Relaxed crystal structures

DyCd2 (P6/mmm), relaxed in r2SCAN:
{"group": "P6/mmm", "cell": {"a": 4.897, "c": 3.467}, "sites": [["Dy", "1a", 0, 0, 0], ["Cd", "2d", "1/3", "2/3", 0.5]]}

Hg (P6/mmm), relaxed in r2SCAN:
{"group": "P6/mmm", "cell": {"a": 5.439, "c": 3.169}, "sites": [["Hg", "1a", 0, 0, 0], ["Hg", "2d", "1/3", "2/3", 0.5]]}

Ti (P6/mmm), relaxed in r2SCAN:
{"group": "P6/mmm", "cell": {"a": 4.604, "c": 2.802}, "sites": [["Ti", "1a", 0, 0, 0], ["Ti", "2d", "1/3", "2/3", 0.5]]}

ThGa2 (P6/mmm), relaxed in r2SCAN:
{"group": "P6/mmm", "cell": {"a": 4.232, "c": 4.292}, "sites": [["Th", "1a", 0, 0, 0], ["Ga", "2d", "1/3", "2/3", 0.5]]}

ThAu2 (P6/mmm), relaxed in r2SCAN:
{"group": "P6/mmm", "cell": {"a": 4.78, "c": 3.449}, "sites": [["Th", "1a", 0, 0, 0], ["Au", "2d", "1/3", "2/3", 0.5]]}

DyGa2 (P6/mmm), relaxed in r2SCAN:
{"group": "P6/mmm", "cell": {"a": 4.169, "c": 4.105}, "sites": [["Dy", "1a", 0, 0, 0], ["Ga", "2d", "1/3", "2/3", 0.5]]}
